Relaxed structures from a DFT study of Ag substituting for Al at the Σ5 (310)[001] symmetric tilt grain boundary in CsCl-type RuAl

They can include metastable forms and reference structures, such as a clean host or a free molecule. Learned potentials proposed many of the starting structures, and made any amorphous part.

A periodic cell (1 Ag, 77 Al and 78 Ru atoms), relaxed in r2SCAN with the first 24 atoms held:
156
Lattice="8.9491 0 0 0 9.4332 0 0 0 25.0331" pbc="T T T"
Ru 1.492 8.683 0.612
Ru 4.475 8.683 0.612
Ru 7.458 8.683 0.612
Al 0 4.099 0.861
Al 2.983 4.099 0.861
Al 5.966 4.099 0.861
Ru 1.492 5.923 1.692
Ru 4.475 5.923 1.692
Ru 7.458 5.923 1.692
Al 0 0.98 1.961
Al 2.983 0.98 1.961
Al 5.966 0.98 1.961
Al 0 8.631 23.527
Al 2.983 8.631 23.527
Al 5.966 8.631 23.527
Ru 1.492 3.82 23.87
Ru 4.475 3.82 23.87
Ru 7.458 3.82 23.87
Al 0 1.786 24.472
Al 2.983 1.786 24.472
Al 5.966 1.786 24.472
Ru 0 6.539 24.729
Ru 2.983 6.539 24.729
Ru 5.966 6.539 24.729
Ru 1.491 2.96 2.541
Ru 4.475 2.961 2.537
Ru 7.458 2.96 2.541
Al 0 7.753 2.626
Al 2.985 7.753 2.626
Al 5.965 7.753 2.626
Al 0 4.817 3.614
Al 2.982 4.817 3.611
Al 5.968 4.816 3.611
Ru 1.492 0.103 3.682
Ru 4.474 0.106 3.682
Ru 7.458 0.103 3.682
Al 0.001 2.037 4.529
Al 2.984 2.039 4.526
Al 5.967 2.038 4.526
Ru 1.495 6.726 4.479
Ru 4.475 6.722 4.48
Ru 7.454 6.726 4.479
Ru 1.496 3.886 5.475
Ru 4.475 3.885 5.467
Ru 7.455 3.886 5.475
Al 0 8.558 5.542
Al 2.987 8.555 5.541
Al 5.963 8.555 5.541
Al 0.001 5.809 6.339
Ru 1.5 1.044 6.412
Ru 7.452 1.044 6.412
Ru 4.476 1.054 6.411
Al 2.988 5.798 6.365
Al 5.963 5.798 6.364
Al 0.002 2.898 7.351
Al 2.997 2.922 7.357
Al 5.955 2.922 7.357
Ru 1.494 7.624 7.401
Ru 4.476 7.63 7.404
Ru 7.457 7.623 7.401
Ru 1.469 4.84 8.216
Ru 4.477 4.848 8.244
Ru 7.485 4.84 8.216
Al 0.002 0.113 8.269
Al 2.999 0.117 8.276
Al 5.955 0.116 8.276
Ru 1.528 1.99 9.256
Ru 4.478 2.022 9.318
Ru 7.426 1.989 9.255
Al 0.002 6.633 9.328
Al 2.977 6.636 9.3
Al 5.975 6.636 9.3
Al 2.964 3.986 10.024
Al 5.991 3.986 10.024
Ag 0.002 3.912 10.249
Ru 1.499 8.537 10.167
Ru 4.477 8.524 10.168
Ru 7.456 8.537 10.167
Al 0.003 0.891 10.935
Al 2.987 0.863 10.985
Al 5.968 0.863 10.985
Ru 4.477 5.653 11.336
Ru 1.538 5.775 11.394
Ru 7.415 5.775 11.394
Al 3.01 7.747 11.974
Al 5.943 7.747 11.974
Al 0.003 7.777 11.975
Ru 2.87 2.919 12.226
Ru 6.078 2.919 12.226
Ru 0.002 2.759 12.477
Ru 1.485 0.666 13.126
Ru 4.478 0.653 13.104
Ru 7.47 0.666 13.125
Al 0.002 5.345 13.359
Al 2.995 5.341 13.381
Al 5.957 5.341 13.381
Ru 4.475 3.486 14.197
Ru 1.506 3.509 14.309
Ru 7.446 3.509 14.307
Al 0.002 8.397 14.516
Al 2.995 8.403 14.51
Al 5.957 8.403 14.51
Al 3.009 1.642 15.147
Al 5.944 1.643 15.147
Ru 1.497 6.427 15.086
Ru 4.476 6.438 15.099
Ru 7.456 6.428 15.085
Al 0.002 1.639 15.185
Al 0.001 4.616 16.191
Al 3.012 4.602 16.178
Al 5.941 4.602 16.177
Ru 1.498 9.305 16.215
Ru 4.476 9.3 16.226
Ru 7.455 9.305 16.215
Ru 1.499 2.692 17.019
Ru 4.476 2.685 17.019
Ru 7.453 2.692 17.019
Al 0.001 7.379 17.079
Al 2.982 7.378 17.081
Al 5.97 7.378 17.081
Ru 1.497 5.541 18.03
Ru 4.476 5.544 18.038
Ru 7.455 5.541 18.03
Al 0.001 0.86 18.078
Al 2.984 0.86 18.081
Al 5.968 0.86 18.081
Al 0.001 3.62 18.899
Al 2.985 3.618 18.903
Al 5.966 3.618 18.903
Ru 1.491 8.377 18.962
Ru 4.475 8.376 18.964
Ru 7.459 8.377 18.962
Ru 1.49 1.796 19.937
Ru 4.475 1.795 19.937
Ru 7.459 1.796 19.937
Al 0 6.531 19.92
Al 2.982 6.534 19.926
Al 5.969 6.534 19.926
Ru 1.492 4.598 20.769
Ru 4.475 4.599 20.77
Ru 7.458 4.599 20.769
Al 0 9.308 20.826
Al 2.983 9.309 20.826
Al 5.966 9.309 20.826
Al 0 2.821 21.823
Al 2.983 2.82 21.822
Al 5.966 2.82 21.822
Ru 1.491 7.442 21.879
Ru 4.475 7.441 21.88
Ru 7.458 7.442 21.879
Al 0 5.481 22.537
Al 2.983 5.481 22.537
Al 5.966 5.481 22.537
Ru 4.475 0.95 22.704
Ru 7.458 0.95 22.704
Ru 1.492 0.95 22.704

A periodic cell (1 Ag, 77 Al and 78 Ru atoms), relaxed in r2SCAN with the first 24 atoms held:
156
Lattice="8.9491 0 0 0 9.4332 0 0 0 25.0331" pbc="T T T"
Ru 1.492 8.683 0.612
Ru 4.475 8.683 0.612
Ru 7.458 8.683 0.612
Al 0 4.099 0.861
Al 2.983 4.099 0.861
Al 5.966 4.099 0.861
Ru 1.492 5.923 1.692
Ru 4.475 5.923 1.692
Ru 7.458 5.923 1.692
Al 0 0.98 1.961
Al 2.983 0.98 1.961
Al 5.966 0.98 1.961
Al 0 8.631 23.527
Al 2.983 8.631 23.527
Al 5.966 8.631 23.527
Ru 1.492 3.82 23.87
Ru 4.475 3.82 23.87
Ru 7.458 3.82 23.87
Al 0 1.786 24.472
Al 2.983 1.786 24.472
Al 5.966 1.786 24.472
Ru 0 6.539 24.729
Ru 2.983 6.539 24.729
Ru 5.966 6.539 24.729
Ru 1.491 2.951 2.53
Ru 4.475 2.951 2.527
Ru 7.458 2.951 2.53
Al 0 7.744 2.629
Al 2.983 7.745 2.626
Al 5.966 7.745 2.626
Al 0 4.796 3.611
Al 2.984 4.795 3.609
Al 5.966 4.795 3.61
Ru 1.492 0.089 3.678
Ru 4.474 0.088 3.677
Ru 7.457 0.089 3.678
Al 0 2.014 4.524
Al 2.985 2.016 4.52
Al 5.965 2.016 4.52
Ru 1.494 6.695 4.479
Ru 4.474 6.696 4.478
Ru 7.454 6.695 4.479
Ru 1.493 3.848 5.465
Ru 4.475 3.848 5.464
Ru 7.457 3.848 5.466
Al 0 8.519 5.529
Al 2.982 8.519 5.532
Al 5.967 8.519 5.532
Ru 1.497 1.009 6.4
Ru 4.475 1.008 6.4
Ru 7.454 1.008 6.4
Al 0.001 5.753 6.358
Al 2.984 5.753 6.36
Al 5.967 5.753 6.36
Al 0.002 2.855 7.348
Al 3.003 2.855 7.354
Al 5.949 2.855 7.354
Ru 1.494 7.573 7.39
Ru 4.475 7.58 7.386
Ru 7.456 7.573 7.39
Ru 1.493 4.758 8.228
Ru 4.476 4.771 8.228
Ru 7.46 4.758 8.229
Al 0.002 0.087 8.253
Al 3.015 0.077 8.265
Al 5.938 0.077 8.265
Ru 1.52 1.925 9.262
Ru 4.477 1.929 9.35
Ru 7.434 1.925 9.262
Al 0.002 6.508 9.269
Al 3.016 6.541 9.28
Al 5.936 6.541 9.28
Al 0.002 3.835 10.037
Al 2.984 3.883 9.997
Al 5.968 3.883 9.997
Ru 1.518 8.39 10.058
Ru 7.435 8.39 10.058
Ru 4.477 8.466 10.185
Al 2.93 0.783 11.046
Al 6.024 0.782 11.046
Ag 0.002 0.797 11.107
Ru 1.491 5.563 11.325
Ru 4.476 5.567 11.336
Ru 7.462 5.563 11.326
Al 0.002 7.615 11.855
Al 2.967 7.604 11.91
Al 5.985 7.604 11.91
Ru 2.919 2.941 12.237
Ru 6.032 2.94 12.237
Ru 0.002 2.995 12.376
Ru 4.478 0.828 13.145
Ru 1.49 0.912 13.286
Ru 7.465 0.914 13.286
Al 0.003 5.422 13.409
Al 2.982 5.392 13.397
Al 5.971 5.391 13.396
Ru 4.476 3.57 14.207
Ru 1.505 3.604 14.296
Ru 7.449 3.604 14.295
Al 0.003 8.503 14.463
Al 2.985 8.513 14.457
Al 5.969 8.514 14.457
Ru 1.501 6.539 15.096
Ru 4.477 6.535 15.086
Ru 7.454 6.539 15.095
Al 0.003 1.748 15.238
Al 3.009 1.745 15.196
Al 5.945 1.745 15.196
Al 0.002 4.698 16.185
Al 3.005 4.686 16.17
Al 5.949 4.686 16.17
Ru 1.5 9.376 16.22
Ru 4.477 9.365 16.213
Ru 7.455 9.376 16.22
Ru 1.499 2.773 17.041
Ru 4.477 2.766 17.037
Ru 7.455 2.773 17.041
Al 2.985 7.449 17.07
Al 5.968 7.449 17.069
Al 0.002 7.453 17.07
Ru 1.497 5.603 18.037
Ru 4.477 5.604 18.036
Ru 7.457 5.603 18.036
Al 0.002 0.913 18.077
Al 2.987 0.914 18.076
Al 5.965 0.914 18.076
Al 0.001 3.673 18.913
Al 2.987 3.673 18.915
Al 5.965 3.673 18.915
Ru 1.492 8.421 18.961
Ru 4.476 8.423 18.96
Ru 7.459 8.421 18.961
Ru 1.492 1.831 19.94
Ru 4.476 1.831 19.94
Ru 7.459 1.831 19.94
Al 0.001 6.568 19.925
Al 2.985 6.57 19.928
Al 5.966 6.57 19.928
Ru 1.492 4.627 20.775
Ru 4.475 4.628 20.775
Ru 7.458 4.627 20.775
Al 0.001 9.336 20.828
Al 2.984 9.337 20.828
Al 5.966 9.337 20.828
Al 0.001 2.838 21.826
Al 2.984 2.838 21.826
Al 5.966 2.838 21.826
Ru 1.492 7.46 21.877
Ru 4.475 7.461 21.876
Ru 7.458 7.46 21.878
Al 0.001 5.496 22.54
Al 2.983 5.497 22.54
Al 5.966 5.497 22.54
Ru 1.492 0.958 22.704
Ru 4.475 0.959 22.705
Ru 7.458 0.958 22.704

A periodic cell (78 Al and 78 Ru atoms), relaxed in r2SCAN with the first 24 atoms held:
156
Lattice="8.9491 0 0 0 9.4332 0 0 0 25.0331" pbc="T T T"
Ru 1.492 8.683 0.612
Ru 4.475 8.683 0.612
Ru 7.458 8.683 0.612
Al 0 4.099 0.861
Al 2.983 4.099 0.861
Al 5.966 4.099 0.861
Ru 1.492 5.923 1.692
Ru 4.475 5.923 1.692
Ru 7.458 5.923 1.692
Al 0 0.98 1.961
Al 2.983 0.98 1.961
Al 5.966 0.98 1.961
Al 0 8.631 23.527
Al 2.983 8.631 23.527
Al 5.966 8.631 23.527
Ru 1.492 3.82 23.87
Ru 4.475 3.82 23.87
Ru 7.458 3.82 23.87
Al 0 1.786 24.472
Al 2.983 1.786 24.472
Al 5.966 1.786 24.472
Ru 0 6.539 24.729
Ru 2.983 6.539 24.729
Ru 5.966 6.539 24.729
Ru 1.492 2.959 2.543
Ru 4.475 2.959 2.543
Ru 7.458 2.959 2.543
Al 0 7.75 2.632
Al 2.983 7.75 2.632
Al 5.966 7.75 2.632
Al 0 4.808 3.622
Al 2.983 4.808 3.622
Al 5.966 4.808 3.622
Ru 1.492 0.102 3.686
Ru 4.475 0.102 3.686
Ru 7.458 0.102 3.686
Al 0.001 2.032 4.538
Al 2.984 2.032 4.538
Al 5.967 2.032 4.538
Ru 1.492 6.716 4.486
Ru 4.475 6.716 4.486
Ru 7.458 6.716 4.486
Ru 1.492 3.873 5.49
Ru 4.475 3.873 5.489
Ru 7.458 3.873 5.49
Al 0.001 8.552 5.548
Al 2.984 8.552 5.548
Al 5.966 8.552 5.548
Ru 1.493 1.041 6.429
Ru 4.476 1.041 6.429
Ru 7.459 1.041 6.429
Al 0.001 5.795 6.37
Al 2.984 5.795 6.369
Al 5.967 5.795 6.369
Al 0.002 2.889 7.391
Al 2.985 2.889 7.39
Al 5.968 2.889 7.39
Ru 1.493 7.624 7.409
Ru 4.476 7.624 7.408
Ru 7.459 7.624 7.409
Ru 1.494 4.824 8.24
Ru 4.477 4.825 8.24
Ru 7.46 4.824 8.24
Al 0.002 0.116 8.301
Al 2.985 0.115 8.3
Al 5.968 0.115 8.3
Ru 4.477 1.983 9.349
Al 0.002 6.608 9.297
Al 2.985 6.608 9.298
Al 5.968 6.608 9.298
Ru 1.495 1.984 9.352
Ru 7.46 1.984 9.352
Al 0.003 3.944 10.011
Al 2.986 3.945 10.011
Al 5.968 3.945 10.011
Ru 1.494 8.481 10.182
Ru 4.477 8.481 10.182
Ru 7.46 8.481 10.182
Al 0.003 0.803 11.014
Al 2.987 0.804 11.013
Al 5.968 0.804 11.013
Ru 1.493 5.611 11.344
Ru 4.477 5.615 11.344
Ru 7.46 5.611 11.344
Al 0.002 7.647 11.955
Al 2.985 7.649 11.955
Al 5.969 7.649 11.956
Ru 0 2.901 12.212
Ru 2.978 2.9 12.211
Ru 5.971 2.9 12.211
Ru 1.495 0.751 13.133
Ru 4.478 0.753 13.132
Ru 7.46 0.751 13.133
Al 0.002 5.338 13.379
Al 2.984 5.339 13.377
Al 5.97 5.339 13.377
Ru 1.493 3.512 14.215
Ru 4.476 3.512 14.211
Ru 7.459 3.512 14.216
Al 0.002 8.452 14.477
Al 2.985 8.453 14.477
Al 5.968 8.453 14.477
Al 0.002 1.682 15.148
Al 2.986 1.683 15.15
Al 5.967 1.683 15.15
Ru 1.494 6.475 15.064
Ru 4.477 6.476 15.061
Ru 7.46 6.475 15.064
Al 0.002 4.627 16.142
Al 2.986 4.626 16.14
Al 5.967 4.626 16.14
Ru 1.494 9.332 16.204
Ru 4.477 9.331 16.204
Ru 7.46 9.332 16.204
Ru 1.493 2.717 17.004
Ru 4.477 2.718 17.004
Ru 7.46 2.717 17.004
Al 0.002 7.402 17.056
Al 2.985 7.402 17.055
Al 5.968 7.402 17.055
Ru 1.494 5.561 18.009
Ru 4.476 5.561 18.008
Ru 7.459 5.561 18.009
Al 0.002 0.882 18.066
Al 2.985 0.882 18.065
Al 5.967 0.882 18.065
Al 0.001 3.639 18.888
Al 2.984 3.639 18.888
Al 5.967 3.639 18.888
Ru 1.492 8.392 18.946
Ru 4.475 8.392 18.947
Ru 7.458 8.392 18.946
Ru 1.492 1.81 19.927
Ru 4.475 1.81 19.927
Ru 7.458 1.81 19.927
Al 0.001 6.544 19.909
Al 2.984 6.544 19.909
Al 5.967 6.544 19.909
Ru 1.492 4.609 20.759
Ru 4.475 4.609 20.759
Ru 7.458 4.609 20.759
Al 0.001 9.319 20.817
Al 2.984 9.319 20.817
Al 5.966 9.319 20.817
Al 0 2.827 21.817
Al 2.984 2.827 21.817
Al 5.966 2.827 21.817
Ru 1.492 7.449 21.868
Ru 4.475 7.449 21.869
Ru 7.458 7.449 21.868
Al 0 5.488 22.531
Al 2.983 5.488 22.531
Al 5.966 5.488 22.531
Ru 1.492 0.953 22.699
Ru 4.475 0.953 22.699
Ru 7.458 0.953 22.699

A slab (1 Ag, 77 Al and 78 Ru atoms, net moment 4.7 μB), relaxed in r2SCAN with the first 24 atoms held:
156
Lattice="8.9491 0 0 0 9.4332 0 0 0 37.64" pbc="T T F"
Al 0.002 8.624 17.707
Al 2.985 8.624 17.707
Al 5.968 8.624 17.707
Ru 1.493 3.805 18.046
Ru 4.476 3.805 18.046
Ru 7.459 3.805 18.046
Al 0.002 1.776 18.647
Al 2.985 1.776 18.647
Al 5.968 1.776 18.647
Ru 0.002 6.536 18.913
Ru 2.985 6.536 18.913
Ru 5.968 6.536 18.913
Ru 1.493 8.679 19.827
Ru 4.476 8.679 19.827
Ru 7.459 8.679 19.827
Al 0.002 4.094 20.071
Al 2.985 4.094 20.071
Al 5.968 4.094 20.071
Ru 1.493 5.921 20.908
Ru 4.476 5.921 20.908
Ru 7.459 5.921 20.908
Al 0.002 0.979 21.171
Al 2.985 0.979 21.171
Al 5.968 0.979 21.171
Ru 0.003 2.698 6.532
Ru 2.957 2.746 6.51
Ru 5.999 2.748 6.511
Ag 0.003 5.587 7.091
Ru 1.504 0.932 7.503
Ru 7.453 0.933 7.502
Ru 4.479 0.956 7.487
Al 2.937 5.4 7.583
Al 6.016 5.401 7.583
Ru 1.448 3.579 8.389
Ru 4.477 3.578 8.376
Ru 7.507 3.58 8.389
Al 0.002 8.371 8.424
Al 2.975 8.38 8.435
Al 5.98 8.379 8.435
Ru 4.477 6.479 9.221
Ru 1.47 6.461 9.286
Ru 7.486 6.46 9.287
Al 0.003 1.702 9.438
Al 2.983 1.727 9.425
Al 5.971 1.727 9.424
Al 0.003 4.628 10.345
Al 2.991 4.637 10.336
Al 5.962 4.637 10.336
Ru 1.498 9.282 10.315
Ru 4.478 9.283 10.308
Ru 7.458 9.282 10.315
Ru 1.497 2.723 11.22
Ru 4.477 2.73 11.216
Ru 7.457 2.724 11.219
Al 0.002 7.413 11.235
Al 2.984 7.402 11.203
Al 5.97 7.401 11.202
Al 0.003 0.841 12.197
Al 2.989 0.839 12.194
Al 5.965 0.84 12.194
Ru 1.498 5.557 12.201
Ru 4.476 5.558 12.198
Ru 7.455 5.556 12.201
Al 0.002 3.638 13.095
Al 2.986 3.638 13.097
Al 5.967 3.638 13.097
Ru 1.497 8.382 13.12
Ru 4.477 8.376 13.111
Ru 7.457 8.382 13.119
Ru 1.495 1.785 14.082
Ru 4.477 1.784 14.083
Ru 7.458 1.784 14.082
Al 0.001 6.535 14.091
Al 2.985 6.535 14.093
Al 5.968 6.535 14.093
Ru 1.493 4.602 14.951
Ru 4.476 4.601 14.953
Ru 7.459 4.602 14.951
Al 0.002 9.308 14.993
Al 2.988 9.307 14.992
Al 5.965 9.307 14.992
Al 0.002 2.809 15.981
Al 2.985 2.809 15.983
Al 5.968 2.809 15.983
Ru 1.493 7.44 16.047
Ru 4.476 7.44 16.047
Ru 7.459 7.44 16.047
Al 0.002 5.479 16.719
Al 2.984 5.48 16.72
Al 5.968 5.479 16.72
Ru 1.494 0.943 16.872
Ru 4.476 0.942 16.872
Ru 7.459 0.943 16.872
Ru 1.493 2.96 21.759
Ru 4.476 2.96 21.758
Ru 7.459 2.96 21.759
Al 0.001 7.744 21.859
Al 2.984 7.744 21.859
Al 5.968 7.744 21.859
Al 0.002 4.818 22.831
Al 2.985 4.818 22.831
Al 5.968 4.818 22.831
Ru 1.493 0.104 22.896
Ru 4.476 0.104 22.896
Ru 7.459 0.104 22.896
Ru 1.493 6.716 23.721
Ru 4.476 6.716 23.721
Ru 7.459 6.716 23.721
Al 0.002 2.025 23.754
Al 2.985 2.025 23.753
Al 5.968 2.025 23.754
Ru 1.493 3.871 24.693
Ru 4.476 3.871 24.693
Ru 7.46 3.871 24.693
Al 0.002 8.561 24.754
Al 2.985 8.561 24.754
Al 5.968 8.561 24.754
Al 0.003 5.782 25.607
Al 2.986 5.782 25.607
Al 5.969 5.782 25.607
Ru 1.494 1.042 25.653
Ru 4.477 1.042 25.653
Ru 7.46 1.042 25.653
Al 0.003 2.914 26.589
Al 2.986 2.914 26.589
Al 5.969 2.914 26.589
Ru 1.494 7.639 26.612
Ru 4.477 7.639 26.612
Ru 7.46 7.639 26.612
Al 0.004 0.091 27.541
Al 2.987 0.091 27.541
Al 5.97 0.091 27.541
Ru 1.495 4.809 27.464
Ru 4.478 4.809 27.464
Ru 7.461 4.809 27.464
Ru 1.495 2.013 28.548
Ru 4.478 2.013 28.548
Ru 7.462 2.013 28.548
Al 0.003 6.652 28.464
Al 2.986 6.652 28.464
Al 5.969 6.652 28.464
Al 0.003 3.894 29.334
Al 2.986 3.894 29.334
Al 5.969 3.894 29.334
Ru 1.495 8.554 29.495
Ru 4.478 8.554 29.495
Ru 7.461 8.554 29.495
Al 0.003 0.944 30.169
Al 2.986 0.944 30.169
Al 5.969 0.944 30.169
Ru 1.495 5.667 30.341
Ru 4.479 5.667 30.341
Ru 7.462 5.667 30.341
Al 0.003 7.44 31.14
Al 2.986 7.44 31.14
Al 5.969 7.44 31.14

A slab (1 Ag, 77 Al and 78 Ru atoms, net moment 4.4 μB), relaxed in r2SCAN with the first 24 atoms held:
156
Lattice="8.9491 0 0 0 9.4332 0 0 0 37.64" pbc="T T F"
Al 0.002 8.624 17.707
Al 2.985 8.624 17.707
Al 5.968 8.624 17.707
Ru 1.493 3.805 18.046
Ru 4.476 3.805 18.046
Ru 7.459 3.805 18.046
Al 0.002 1.776 18.647
Al 2.985 1.776 18.647
Al 5.968 1.776 18.647
Ru 0.002 6.536 18.913
Ru 2.985 6.536 18.913
Ru 5.968 6.536 18.913
Ru 1.493 8.679 19.827
Ru 4.476 8.679 19.827
Ru 7.459 8.679 19.827
Al 0.002 4.094 20.071
Al 2.985 4.094 20.071
Al 5.968 4.094 20.071
Ru 1.493 5.921 20.908
Ru 4.476 5.921 20.908
Ru 7.459 5.921 20.908
Al 0.002 0.979 21.171
Al 2.985 0.979 21.171
Al 5.968 0.979 21.171
Ru 0.005 2.755 6.495
Ru 2.987 2.755 6.495
Ru 5.969 2.755 6.495
Ru 1.496 0.966 7.484
Ru 4.478 0.966 7.483
Ru 7.462 0.967 7.483
Al 0.002 5.383 7.596
Al 2.985 5.384 7.596
Al 5.968 5.383 7.596
Ru 1.494 3.552 8.397
Ru 4.477 3.552 8.397
Ru 7.46 3.552 8.396
Al 0.003 8.408 8.424
Al 2.986 8.408 8.424
Al 5.969 8.408 8.424
Ru 1.494 6.486 9.228
Ru 4.478 6.486 9.228
Ru 7.461 6.486 9.228
Al 0.003 1.701 9.443
Al 2.986 1.701 9.444
Al 5.969 1.701 9.443
Al 0.002 4.644 10.338
Al 2.985 4.644 10.338
Al 5.968 4.644 10.338
Ru 1.494 9.275 10.314
Ru 4.478 9.275 10.314
Ru 7.46 9.275 10.314
Ru 1.494 2.733 11.223
Ru 4.477 2.733 11.223
Ru 7.46 2.733 11.223
Al 0.002 7.4 11.211
Al 2.986 7.4 11.211
Al 5.969 7.4 11.211
Al 0.002 0.842 12.195
Al 2.985 0.842 12.195
Al 5.968 0.842 12.195
Ru 1.494 5.556 12.201
Ru 4.477 5.556 12.2
Ru 7.46 5.556 12.201
Al 0.002 3.637 13.101
Al 2.985 3.638 13.101
Al 5.968 3.637 13.101
Ru 1.494 8.379 13.116
Ru 4.477 8.379 13.116
Ru 7.46 8.379 13.116
Ru 1.493 1.782 14.085
Ru 4.476 1.782 14.085
Ru 7.459 1.782 14.085
Al 0.002 6.535 14.093
Al 2.985 6.535 14.093
Al 5.968 6.535 14.093
Ru 1.493 4.601 14.955
Ru 4.476 4.602 14.955
Ru 7.459 4.601 14.955
Al 0.002 9.305 14.993
Al 2.985 9.305 14.993
Al 5.968 9.305 14.993
Al 0.002 2.809 15.983
Al 2.985 2.809 15.983
Al 5.968 2.809 15.983
Ru 1.493 7.439 16.048
Ru 4.476 7.44 16.048
Ru 7.459 7.439 16.048
Al 0.002 5.479 16.721
Al 2.985 5.479 16.721
Al 5.967 5.479 16.721
Ru 1.493 0.942 16.872
Ru 4.476 0.942 16.872
Ru 7.46 0.942 16.872
Ru 1.493 2.96 21.757
Ru 4.476 2.96 21.76
Ru 7.459 2.96 21.757
Al 0.001 7.743 21.859
Al 2.985 7.744 21.858
Al 5.967 7.744 21.858
Al 0.001 4.816 22.836
Al 2.985 4.816 22.834
Al 5.967 4.816 22.834
Ru 1.493 0.105 22.893
Ru 4.476 0.106 22.893
Ru 7.459 0.104 22.893
Ru 1.495 6.716 23.722
Ru 4.476 6.713 23.72
Ru 7.457 6.715 23.722
Al 0.002 2.025 23.755
Al 2.986 2.023 23.757
Al 5.967 2.023 23.757
Ru 1.496 3.87 24.699
Ru 4.476 3.868 24.698
Ru 7.457 3.87 24.699
Al 0.001 8.562 24.747
Al 2.99 8.565 24.744
Al 5.963 8.565 24.743
Al 0.003 5.782 25.602
Al 2.992 5.774 25.611
Al 5.961 5.774 25.611
Ru 1.496 1.039 25.652
Ru 4.477 1.038 25.662
Ru 7.458 1.039 25.652
Al 0.003 2.906 26.585
Al 2.993 2.906 26.602
Al 5.961 2.907 26.602
Ru 1.506 7.644 26.595
Ru 4.477 7.638 26.604
Ru 7.447 7.644 26.595
Al 0.004 0.082 27.534
Ru 1.494 4.801 27.464
Ru 4.478 4.796 27.491
Ru 7.46 4.801 27.463
Al 2.994 0.092 27.551
Al 5.961 0.092 27.551
Al 2.995 6.645 28.45
Al 0.002 6.673 28.403
Ru 1.495 1.995 28.542
Ru 7.461 1.994 28.54
Al 5.961 6.644 28.451
Ru 4.478 2.031 28.596
Al 0.002 3.869 29.303
Al 2.94 3.914 29.373
Al 6.016 3.914 29.371
Ru 1.494 8.512 29.467
Ru 4.479 8.533 29.496
Ru 7.463 8.512 29.464
Al 0.002 0.911 30.174
Al 2.97 0.91 30.168
Al 5.987 0.91 30.168
Ru 1.408 5.731 30.291
Ru 7.548 5.728 30.294
Ru 4.479 5.685 30.351
Al 2.958 7.451 31.168
Al 6 7.452 31.168
Ag 0.002 7.757 31.633
